Relaxed point defects in Mg10Sb2Te7 (I-4m2)

Each is one defect in a periodic cell, named by the atoms that it adds and removes. Nearby atoms may have rearranged, and its site needn't be the most stable one. Unless it was free, the lattice is the bulk crystal's, which may come from another functional.

Sb in place of one Te atom (Mg100Sb21Te69, charge -1), relaxed in r2SCAN+rVV10:
190
Lattice="13.7773 -4.5924 0 4.5924 13.7773 0 2.2962 -2.2962 29.0364" pbc="T T T"
Sb 9.184 -2.294 1.678
Sb 13.786 -2.304 1.691
Sb 4.592 2.296 1.682
Sb 9.184 2.296 1.662
Sb 13.774 2.296 1.683
Sb 4.581 6.897 1.692
Sb 9.183 6.886 1.678
Sb 13.785 6.898 1.691
Sb 4.591 11.481 1.684
Sb 9.174 11.473 1.691
Mg 13.784 -4.594 3.38
Mg 4.595 0.001 3.373
Mg 9.188 0.008 3.363
Mg 13.781 0.001 3.373
Mg 4.595 4.591 3.373
Mg 9.187 4.584 3.363
Mg 13.78 4.592 3.373
Mg 4.591 9.187 3.38
Mg 9.184 9.177 3.376
Mg 13.783 9.193 3.376
Te 2.304 -0.002 4.971
Te 6.895 0 4.963
Te 11.483 0.001 4.963
Te 2.3 4.593 4.967
Te 6.894 4.592 4.963
Te 11.482 4.593 4.964
Te 16.073 4.595 4.97
Te 6.89 9.183 4.97
Te 11.484 9.185 4.966
Te 16.079 9.187 4.97
Mg 6.889 -2.295 6.55
Mg 6.889 2.296 6.548
Mg 11.481 2.297 6.549
Mg 11.481 6.888 6.55
Mg 11.482 -2.293 6.551
Mg 2.297 2.297 6.551
Mg 16.073 2.296 6.551
Mg 6.889 6.886 6.551
Mg 16.073 6.89 6.553
Mg 6.89 11.48 6.553
Te 9.185 -2.3 8.148
Te 13.778 -2.3 8.148
Te 4.594 2.292 8.147
Te 9.185 2.292 8.147
Te 13.777 2.292 8.148
Te 4.592 6.884 8.148
Te 9.185 6.885 8.148
Te 13.776 6.885 8.149
Te 18.37 6.885 8.149
Te 9.187 11.477 8.149
Mg 13.776 -4.596 9.737
Mg 4.591 -0.003 9.737
Mg 9.183 -0.003 9.738
Mg 13.776 -0.003 9.738
Mg 4.591 4.589 9.737
Mg 9.183 4.589 9.737
Mg 13.776 4.589 9.738
Mg 4.591 9.181 9.738
Mg 9.183 9.181 9.738
Mg 13.776 9.182 9.738
Te 2.295 -0.002 11.329
Te 6.886 -0.001 11.33
Te 11.479 -0.002 11.33
Te 16.072 -0.002 11.33
Te 6.886 4.591 11.329
Te 11.479 4.591 11.33
Te 16.072 4.591 11.33
Te 6.887 9.183 11.33
Te 11.479 9.183 11.33
Te 16.072 9.183 11.33
Mg 6.89 -2.297 12.924
Mg 11.481 -2.298 12.926
Mg 2.295 2.295 12.924
Mg 6.889 2.296 12.924
Mg 11.481 2.296 12.925
Mg 16.072 2.295 12.924
Mg 6.889 6.888 12.924
Mg 11.482 6.888 12.926
Mg 16.073 6.888 12.925
Mg 6.888 11.48 12.924
Te 9.185 -2.297 14.512
Te 13.778 -2.297 14.512
Te 4.592 2.295 14.507
Te 9.185 2.294 14.512
Te 13.777 2.295 14.512
Te 4.592 6.89 14.507
Te 9.184 6.885 14.509
Te 13.777 6.888 14.512
Te 18.37 6.89 14.509
Te 9.185 11.477 14.507
Mg 13.775 -4.592 16.111
Mg 4.596 -0.002 16.102
Mg 9.189 -0.001 16.114
Mg 13.774 -0.001 16.114
Mg 4.589 4.593 16.102
Mg 9.189 4.591 16.111
Mg 13.776 4.592 16.111
Mg 18.372 4.594 16.104
Mg 9.183 9.182 16.104
Mg 13.779 9.184 16.112
Te 11.482 -4.583 17.691
Te 2.303 -0.003 17.679
Te 6.885 0.002 17.684
Te 11.481 0.002 17.698
Te 16.078 0.004 17.684
Te 6.883 4.602 17.678
Te 11.482 4.588 17.693
Te 16.08 4.606 17.682
Te 6.889 9.188 17.688
Te 11.475 9.179 17.682
Mg 6.889 -2.3 19.28
Mg 11.482 -2.29 19.312
Mg 16.073 -2.298 19.279
Mg 6.89 2.304 19.28
Mg 11.481 2.294 19.312
Mg 16.072 2.306 19.279
Mg 6.892 6.89 19.283
Mg 11.485 6.886 19.285
Mg 16.069 6.897 19.286
Mg 6.884 11.485 19.284
Te 4.585 -2.293 20.86
Te 9.165 -2.295 20.852
Te 13.798 -2.295 20.852
Te 4.592 2.3 20.857
Te 9.166 2.301 20.852
Te 13.796 2.301 20.852
Te 4.598 6.892 20.86
Te 9.186 6.891 20.864
Te 13.777 6.893 20.868
Te 18.368 6.892 20.866
Mg 13.758 -4.574 22.454
Mg 4.576 0.006 22.459
Mg 9.253 0.003 22.513
Mg 13.704 0.002 22.513
Mg 4.605 4.593 22.459
Mg 9.2 4.58 22.453
Mg 13.762 4.582 22.453
Mg 18.363 4.595 22.455
Mg 9.187 9.188 22.454
Mg 13.788 9.202 22.454
Te 16.055 -4.588 24.045
Te 6.858 0.007 24.024
Te 16.1 -0.001 24.023
Te 6.903 4.59 24.045
Te 16.068 4.575 24.04
Te 6.886 9.185 24.043
Te 11.48 9.207 24.041
Te 11.477 -4.624 24.053
Sb 11.477 0.002 24.054
Te 11.479 4.627 24.052
Mg 6.898 -2.269 25.616
Mg 16.064 -2.278 25.617
Mg 11.48 -2.238 25.561
Mg 11.479 2.242 25.562
Mg 6.895 2.282 25.619
Mg 16.061 2.273 25.617
Mg 6.886 6.884 25.623
Mg 11.481 6.909 25.617
Mg 16.07 6.872 25.617
Mg 6.888 11.487 25.622
Sb 4.591 -2.296 27.334
Sb 9.172 -2.312 27.34
Sb 13.787 -2.314 27.34
Sb 4.591 2.297 27.335
Sb 9.173 2.317 27.341
Sb 13.787 2.314 27.341
Sb 18.368 2.298 27.334
Sb 9.182 6.895 27.336
Sb 13.776 6.89 27.338
Sb 18.37 6.885 27.335
Mg 9.175 -4.59 29.029
Mg 13.786 -4.592 29.029
Mg 2.297 -2.296 29.021
Mg 6.894 -2.301 29.021
Mg 11.48 -2.298 28.993
Mg 16.068 -2.302 29.019
Mg 4.595 0.002 29.023
Mg 9.178 0.002 29.001
Mg 13.781 -0.001 29.001
Mg 18.364 0 29.024
Mg 6.892 2.303 29.019
Mg 11.48 2.298 28.994
Mg 16.065 2.302 29.022
Mg 9.174 4.594 29.029
Mg 13.784 4.592 29.029
Mg 18.369 4.592 29.025
Mg 6.885 6.889 29.021
Mg 11.48 6.886 29.021
Mg 16.072 6.892 29.02
Mg 9.183 9.187 29.025
